Relaxed surfaces of HfSc2C2Br (P63/mmc)

Miller indices refer to the conventional cell with roughly a = 3.4 Å, c = 18.4 Å. A slab's termination, or an adsorbate's site, needn't be the most stable one. Unless it was free, the lattice is the bulk crystal's, which may come from another functional.

A (0001) slab (4 Br, 8 C, 4 Hf and 8 Sc atoms), relaxed in r2SCAN:
24
Lattice="3.3943 0 0 0 5.879 0 0 0 33.417" pbc="T T F"
Br 0 0.077 7.617
Sc 1.697 4.945 9.62
Sc 0 1.901 9.676
C 0 3.909 10.703
C 1.697 0.975 10.757
Hf 1.697 2.944 12.093
Hf 0 5.862 12.121
C 0 1.954 13.474
C 1.697 4.891 13.474
Sc 1.697 0.977 14.554
Sc 0 3.907 14.555
Br 1.697 2.932 16.71
Br 0 5.872 16.707
Sc 1.697 0.968 18.862
Sc 0 3.916 18.863
C 0 1.951 19.943
C 1.697 4.893 19.943
Hf 0 0.004 21.323
Hf 1.697 2.923 21.296
C 1.697 0.97 22.714
C 0 3.915 22.66
Sc 1.697 4.841 23.741
Sc 0 2.006 23.797
Br 1.697 3.017 25.8

A (10-12) slab (8 Br, 16 C, 8 Hf and 16 Sc atoms), relaxed in r2SCAN with the first 20 atoms held:
48
Lattice="3.3943 0 0 0 19.3325 0 0 0 28.6242" pbc="T T F"
Sc 1.697 0.247 11.79
C 0 18.254 12.395
Sc 1.697 9.616 12.723
Hf 0 6.985 12.912
Hf 1.697 16.651 12.912
Sc 1.697 4.353 13.101
C 0 15.048 13.429
Sc 1.697 13.722 14.034
Br 1.697 1.704 14.312
C 1.697 7.992 14.262
Br 0 11.371 14.312
C 0 5.083 14.362
Sc 0 18.686 14.59
C 1.697 17.36 15.195
Sc 0 8.722 15.524
Hf 1.697 6.091 15.712
Hf 0 15.757 15.712
Sc 0 3.46 15.901
C 1.697 14.154 16.229
Sc 0 12.828 16.834
Sc 1.697 6.365 7.61
Br 1.697 3.556 8.259
C 0 6.897 8.799
Sc 0 1.039 9.047
C 1.697 19.167 9.586
Sc 0 5.204 10.263
Hf 1.697 7.798 10.333
Hf 0 17.504 10.307
C 1.697 16.04 10.684
Sc 0 14.61 11.221
Br 1.697 12.43 11.299
Br 0 2.599 11.372
C 1.697 5.948 11.531
C 0 8.782 11.493
C 1.697 4.293 17.131
C 0 7.127 17.093
Br 0 0.645 17.325
Br 1.697 10.476 17.252
Sc 1.697 17.798 17.403
C 0 16.368 17.94
Hf 0 5.277 18.291
Hf 1.697 14.904 18.318
Sc 1.697 7.871 18.361
C 0 13.24 19.038
Sc 1.697 12.036 19.578
C 1.697 6.178 19.825
Br 0 9.519 20.365
Sc 0 6.71 21.014

A (10-13) slab (8 Br, 16 C, 8 Hf and 16 Sc atoms), relaxed in r2SCAN with the first 23 atoms held:
48
Lattice="3.3943 0 0 1.6971 20.4194 0 0 0 28.6041" pbc="T T F"
C 3.394 7.849 11.801
C 1.697 14.952 11.943
Br 1.697 11.189 12.314
Sc 3.394 13.556 12.361
Sc 1.697 3.134 12.803
Hf 3.394 5.766 12.976
Sc 1.697 8.399 13.15
Br 1.697 0.344 13.639
Sc 1.697 18.397 13.592
C 3.394 17 14.01
C 3.394 3.684 14.152
Hf 1.697 15.341 14.302
C 1.697 6.579 14.452
C 3.394 13.682 14.594
Br 3.394 9.919 14.965
Sc 1.697 12.286 15.012
Sc 3.394 1.865 15.454
Hf 1.697 4.497 15.628
Sc 3.394 7.129 15.802
Sc 3.394 17.127 16.244
Br 1.697 19.494 16.291
C 1.697 15.731 16.661
C 1.697 2.415 16.804
Sc 1.697 5.921 7.644
Br 1.697 3.043 7.912
Sc 3.394 0.446 8.381
C 3.394 19.597 8.769
C 3.394 6.283 8.894
Hf 1.697 17.875 9.234
C 3.394 16.32 9.372
Sc 1.697 14.903 9.691
Sc 3.394 4.405 10.109
Hf 1.697 6.975 10.54
Br 3.394 1.677 10.87
Sc 3.394 19.703 11.027
C 1.697 18.296 11.381
C 1.697 4.959 11.472
Hf 3.394 16.603 11.713
Hf 3.394 14.167 16.778
C 3.394 5.296 17.148
C 1.697 12.414 17.229
Sc 3.394 11.113 17.564
Br 1.697 8.693 17.879
Hf 3.394 3.258 18.059
Sc 1.697 5.847 18.558
C 1.697 3.868 19.678
Br 3.394 6.836 20.657
Sc 3.394 4.225 20.934

A (20-23) slab (16 Br, 32 C, 16 Hf and 32 Sc atoms), relaxed in r2SCAN with the first 55 atoms held:
96
Lattice="3.3943 0 0 1.6971 37.8748 0 0 0 29.983" pbc="T T F"
Br 3.394 3.109 11.763
Sc 1.697 24.256 11.788
Sc 1.697 33.668 12.026
Hf 1.697 17.226 12.12
Sc 1.697 0.785 12.214
Sc 1.697 10.196 12.452
Br 3.394 31.344 12.477
C 1.697 27.97 12.677
Hf 3.394 7.587 12.835
C 3.394 15.666 12.754
C 1.697 37.382 12.916
C 3.394 25.077 12.992
Sc 1.697 4.977 13.217
Br 1.697 21.704 13.192
Sc 1.697 14.388 13.456
Hf 3.394 35.822 13.549
Sc 3.394 19.38 13.643
Br 3.394 12.064 13.907
Sc 3.394 28.792 13.881
C 1.697 8.691 14.107
C 1.697 34.261 14.183
C 1.697 18.103 14.345
Hf 1.697 26.182 14.264
C 3.394 5.798 14.422
Br 1.697 2.424 14.621
Sc 3.394 23.572 14.647
Sc 3.394 32.984 14.885
Hf 3.394 16.542 14.979
Sc 3.394 0.1 15.073
Sc 3.394 9.512 15.311
Br 1.697 30.659 15.336
C 3.394 27.286 15.536
C 1.697 14.981 15.613
Hf 1.697 6.902 15.694
C 3.394 36.698 15.774
C 1.697 24.393 15.851
Sc 3.394 4.292 16.076
Br 3.394 21.02 16.051
Sc 3.394 13.704 16.314
Hf 1.697 35.137 16.408
Sc 1.697 18.696 16.502
Sc 1.697 28.107 16.74
Br 1.697 11.38 16.766
C 3.394 8.006 16.965
C 3.394 33.577 17.042
Hf 3.394 25.497 17.123
C 3.394 17.418 17.204
C 1.697 5.113 17.28
Br 3.394 1.74 17.48
Sc 1.697 22.887 17.506
Sc 1.697 32.299 17.744
Hf 1.697 15.858 17.838
Sc 3.394 37.291 17.931
Sc 1.697 8.828 18.17
Br 3.394 29.975 18.195
Sc 1.697 6.569 7.603
Br 1.697 3.814 8.518
C 3.394 7.193 8.751
Sc 3.394 25.187 9.042
Sc 3.394 1.401 9.463
Br 3.394 22.428 9.958
C 1.697 0.22 10.059
Hf 1.697 8.208 10.202
C 1.697 25.814 10.182
Sc 3.394 5.61 10.342
Sc 1.697 20.045 10.887
Hf 1.697 36.482 10.889
C 3.394 9.313 11.28
C 3.394 18.794 11.428
C 3.394 35.032 11.374
C 1.697 6.46 11.54
Hf 3.394 26.848 11.635
Hf 3.394 6.258 18.355
C 1.697 26.636 18.421
C 3.394 14.259 18.468
C 1.697 35.928 18.585
C 3.394 23.813 18.673
Sc 1.697 12.956 19.114
Hf 3.394 34.477 19.069
Br 1.697 20.152 19.153
Sc 3.394 17.98 19.392
Sc 3.394 27.483 19.617
Br 3.394 10.629 19.698
C 1.697 7.332 19.824
Hf 1.697 24.885 19.755
C 1.697 32.866 19.899
C 1.697 16.578 20.025
Hf 3.394 15.127 20.492
Sc 3.394 31.684 20.495
Sc 3.394 8.102 20.924
C 3.394 25.907 21.211
C 1.697 13.491 21.29
Br 1.697 29.283 21.444
Sc 3.394 12.305 21.919
Sc 1.697 26.527 22.358
Br 1.697 9.892 22.77

A (10-11) slab (8 Br, 16 C, 8 Hf and 16 Sc atoms), relaxed in r2SCAN with the first 26 atoms held:
48
Lattice="3.3943 0 0 1.6971 18.6501 0 0 0 29.658" pbc="T T F"
C 1.697 0.581 11.828
Br 1.697 13.177 11.854
C 3.394 9.829 12.312
Hf 1.697 17.723 12.58
C 1.697 6.968 12.848
Br 3.394 3.62 13.306
C 3.394 16.216 13.332
Sc 1.697 10.74 13.45
Sc 1.697 1.337 13.933
Hf 3.394 8.167 14.031
Sc 1.697 14.996 14.129
Sc 1.697 5.594 14.613
C 3.394 0.117 14.731
Br 3.394 12.713 14.757
C 1.697 9.365 15.215
Hf 3.394 17.26 15.483
C 3.394 6.505 15.75
Br 1.697 3.157 16.208
C 1.697 15.753 16.234
Sc 3.394 10.276 16.352
Sc 3.394 0.874 16.836
Hf 1.697 7.703 16.934
Sc 3.394 14.533 17.032
Sc 3.394 5.131 17.516
C 3.394 18.304 17.634
Br 1.697 12.25 17.66
Br 3.394 4.602 7.216
Sc 1.697 2.246 8.241
Sc 1.697 6.533 8.925
C 3.394 1.109 8.957
Hf 3.394 18.185 9.888
C 3.394 7.391 9.96
Br 1.697 4.106 10.328
C 1.697 16.761 10.472
Sc 3.394 1.833 11.074
Sc 3.394 15.425 11.24
Hf 1.697 8.593 11.33
Sc 3.394 6.032 11.739
C 3.394 8.927 18.139
Hf 1.697 16.829 18.185
C 1.697 6.101 18.617
C 3.394 15.287 19.131
Sc 1.697 9.867 19.268
Hf 3.394 7.286 19.606
Sc 1.697 14.153 19.818
Br 3.394 11.798 20.943
C 1.697 8.409 20.974
Sc 3.394 9.123 22.069

A (10-10) slab (8 Br, 16 C, 8 Hf and 16 Sc atoms), relaxed in r2SCAN with the first 24 atoms held:
48
Lattice="3.3943 0 0 0 18.417 0 0 0 29.6976" pbc="T T F"
C 1.697 1.37 12.399
C 1.697 7.838 12.399
Sc 1.697 11.658 12.399
Sc 1.697 15.968 12.399
Hf 0 0 13.379
Br 0 4.604 13.379
Hf 0 9.208 13.379
Br 0 13.813 13.379
Sc 1.697 2.449 14.359
Sc 1.697 6.759 14.359
C 1.697 10.579 14.359
C 1.697 17.047 14.359
C 0 1.37 15.339
C 0 7.838 15.339
Sc 0 11.658 15.339
Sc 0 15.968 15.339
Hf 1.697 0 16.319
Br 1.697 4.604 16.319
Hf 1.697 9.208 16.319
Br 1.697 13.813 16.319
Sc 0 2.449 17.298
Sc 0 6.759 17.298
C 0 10.579 17.298
C 0 17.047 17.298
Br 0 4.604 7.211
Sc 1.697 2.441 8.597
Sc 1.697 6.768 8.597
C 0 1.427 9.481
C 0 7.782 9.481
Br 1.697 4.604 10.365
Hf 1.697 0.041 10.644
Hf 1.697 9.167 10.644
C 0 10.51 11.444
C 0 17.116 11.444
Sc 0 2.485 11.458
Sc 0 6.723 11.458
Sc 1.697 11.694 18.239
Sc 1.697 15.932 18.239
C 1.697 1.301 18.254
C 1.697 7.907 18.254
Hf 0 9.25 19.054
Hf 0 18.376 19.054
Br 0 13.813 19.332
C 1.697 10.635 20.217
C 1.697 16.99 20.217
Sc 0 11.649 21.101
Sc 0 15.976 21.101
Br 1.697 13.813 22.486

A (20-21) slab (16 Br, 32 C, 16 Hf and 32 Sc atoms), relaxed in r2SCAN with the first 60 atoms held:
96
Lattice="3.3943 0 0 1.6971 36.951 0 0 0 30.7005" pbc="T T F"
Sc 3.394 34.12 11.823
C 3.394 10.233 11.882
Br 1.697 22.714 11.895
C 1.697 0.976 12.126
Hf 1.697 27.304 12.262
C 3.394 16.681 12.397
C 1.697 7.424 12.641
Br 1.697 31.894 12.628
Sc 3.394 20.488 12.701
Sc 1.697 11.231 12.945
Sc 3.394 24.785 13.043
Hf 1.697 36.483 12.994
Sc 1.697 15.528 13.288
C 3.394 28.592 13.347
Br 3.394 4.122 13.36
C 1.697 19.335 13.591
Hf 3.394 8.712 13.727
C 3.394 35.04 13.862
Br 3.394 13.301 14.093
C 1.697 25.782 14.106
Sc 1.697 1.896 14.166
Sc 1.697 29.589 14.41
Sc 1.697 6.192 14.509
Hf 3.394 17.891 14.459
C 1.697 9.999 14.812
Br 3.394 22.481 14.826
Sc 1.697 33.886 14.753
C 3.394 0.742 15.057
Hf 3.394 27.07 15.192
C 1.697 16.447 15.327
C 3.394 7.19 15.571
Sc 1.697 20.254 15.631
Br 3.394 31.66 15.558
Sc 3.394 10.997 15.875
Hf 3.394 36.249 15.924
Sc 1.697 24.551 15.974
Sc 3.394 15.294 16.218
Br 1.697 3.888 16.291
C 1.697 28.358 16.278
C 3.394 19.101 16.522
Hf 1.697 8.478 16.657
C 1.697 34.806 16.792
Br 1.697 13.067 17.023
C 3.394 25.549 17.036
Sc 3.394 1.662 17.096
Sc 3.394 29.356 17.34
Sc 3.394 5.959 17.439
Hf 1.697 17.657 17.389
C 3.394 9.766 17.743
Sc 3.394 33.652 17.683
Br 1.697 22.247 17.756
C 1.697 0.508 17.987
Hf 1.697 26.836 18.122
C 3.394 16.213 18.257
C 1.697 6.956 18.501
Br 1.697 31.426 18.488
Sc 3.394 20.02 18.561
Sc 1.697 10.763 18.805
Sc 3.394 24.317 18.904
Hf 1.697 36.016 18.855
Br 3.394 4.635 7.21
Sc 1.697 2.37 8.42
Br 3.394 22.965 8.7
Sc 1.697 6.685 8.766
C 3.394 1.289 9.22
C 3.394 7.625 9.73
Sc 1.697 20.686 9.893
Sc 1.697 24.972 10.207
Hf 3.394 36.753 10.266
Br 1.697 4.379 10.356
C 3.394 19.588 10.669
Hf 1.697 8.913 10.997
C 1.697 35.377 10.961
C 3.394 26.004 11.123
Sc 3.394 2.172 11.281
Sc 3.394 6.4 11.61
Hf 1.697 18.116 11.727
Sc 1.697 15.021 19.103
C 3.394 28.149 19.223
Hf 3.394 8.266 19.39
C 1.697 18.796 19.423
C 3.394 34.576 19.779
C 1.697 25.369 19.923
Br 3.394 12.804 20.033
Hf 3.394 17.393 20.114
Sc 1.697 29.174 20.277
Sc 1.697 33.425 20.509
C 1.697 9.546 20.672
Hf 3.394 26.63 20.818
C 1.697 15.911 21.158
Sc 3.394 10.49 21.633
Br 3.394 31.237 21.805
Sc 3.394 14.828 21.96
C 1.697 27.853 22.096
Sc 3.394 28.645 23.135
Br 1.697 12.555 23.175
